Relaxed crystal structures

Sc2TiRh5B2 (P4/mbm), relaxed in r2SCAN:
{"group": "P4/mbm", "cell": {"a": 9.279, "c": 3.109}, "sites": [["Sc", "4g", 0.1744, 0.6744, 0], ["Ti", "2a", 0, 0, 0], ["Rh", "2c", 0, 0.5, 0.5], ["Rh", "8j", 0.0712, 0.2175, 0.5], ["B", "4g", 0.3773, 0.8773, 0]]}

Sc2HfZr2Pt5 (Cmcm), relaxed in r2SCAN:
{"group": "Cmcm", "cell": {"a": 17.064, "b": 10.239, "c": 4.309}, "sites": [["Hf", "4c", 0, 0.1413, 0.25], ["Sc", "8g", 0.1991, 0.1407, 0.25], ["Zr", "8g", 0.3992, 0.1423, 0.25], ["Pt", "4c", 0, 0.4069, 0.25], ["Pt", "8g", 0.2002, 0.4091, 0.25], ["Pt", "8g", 0.4019, 0.4081, 0.25]]}

USc2Zr2Pt5 (Cmcm), relaxed in r2SCAN:
{"group": "Cmcm", "cell": {"a": 17.432, "b": 10.321, "c": 4.344}, "sites": [["U", "4c", 0, 0.1355, 0.25], ["Sc", "8g", 0.2053, 0.1426, 0.25], ["Zr", "8g", 0.3982, 0.1394, 0.25], ["Pt", "4c", 0, 0.4088, 0.25], ["Pt", "8g", 0.1978, 0.4104, 0.25], ["Pt", "8g", 0.3889, 0.4037, 0.25]]}

USc2Ti2Pt5 (Cmcm), relaxed in r2SCAN:
{"group": "Cmcm", "cell": {"a": 17.094, "b": 10.099, "c": 4.263}, "sites": [["U", "4c", 0, 0.1391, 0.25], ["Ti", "8g", 0.205, 0.1515, 0.25], ["Sc", "8g", 0.3931, 0.1352, 0.25], ["Pt", "4c", 0, 0.4114, 0.25], ["Pt", "8g", 0.2101, 0.4065, 0.25], ["Pt", "8g", 0.383, 0.4055, 0.25]]}

TiPt (Cmcm), relaxed in r2SCAN:
{"group": "Cmcm", "cell": {"a": 3.038, "b": 9.949, "c": 4.257}, "sites": [["Ti", "4c", 0, 0.1457, 0.25], ["Pt", "4c", 0, 0.4072, 0.25]]}

USc2Zr2Pt5 (Cmcm), relaxed in r2SCAN:
{"group": "Cmcm", "cell": {"a": 3.515, "b": 51.505, "c": 4.346}, "sites": [["Zr", "4c", 0, 0.028, 0.25], ["U", "4c", 0, 0.2245, 0.25], ["Sc", "4c", 0, 0.4296, 0.25], ["Zr", "4c", 0, 0.6251, 0.25], ["Sc", "4c", 0, 0.8326, 0.25], ["Pt", "4c", 0, 0.0803, 0.25], ["Pt", "4c", 0, 0.2835, 0.25], ["Pt", "4c", 0, 0.4823, 0.25], ["Pt", "4c", 0, 0.6775, 0.25], ["Pt", "4c", 0, 0.8845, 0.25]]}

USc2Zr2Pt5 (Cmcm), no spin, relaxed in r2SCAN:
{"group": "Cmcm", "cell": {"a": 3.455, "b": 51.563, "c": 4.352}, "sites": [["Zr", "4c", 0, 0.0283, 0.25], ["U", "4c", 0, 0.2253, 0.25], ["Sc", "4c", 0, 0.4292, 0.25], ["Zr", "4c", 0, 0.6262, 0.25], ["Sc", "4c", 0, 0.8318, 0.25], ["Pt", "4c", 0, 0.0809, 0.25], ["Pt", "4c", 0, 0.2822, 0.25], ["Pt", "4c", 0, 0.4821, 0.25], ["Pt", "4c", 0, 0.6795, 0.25], ["Pt", "4c", 0, 0.8834, 0.25]]}

Pa2Sc2ZrPt5 (Cmcm), relaxed in r2SCAN:
{"group": "Cmcm", "cell": {"a": 17.922, "b": 10.463, "c": 4.321}, "sites": [["Zr", "4c", 0, 0.1516, 0.25], ["Pa", "8g", 0.1966, 0.1377, 0.25], ["Sc", "8g", 0.4049, 0.1351, 0.25], ["Pt", "4c", 0, 0.4107, 0.25], ["Pt", "8g", 0.1951, 0.4035, 0.25], ["Pt", "8g", 0.4084, 0.407, 0.25]]}
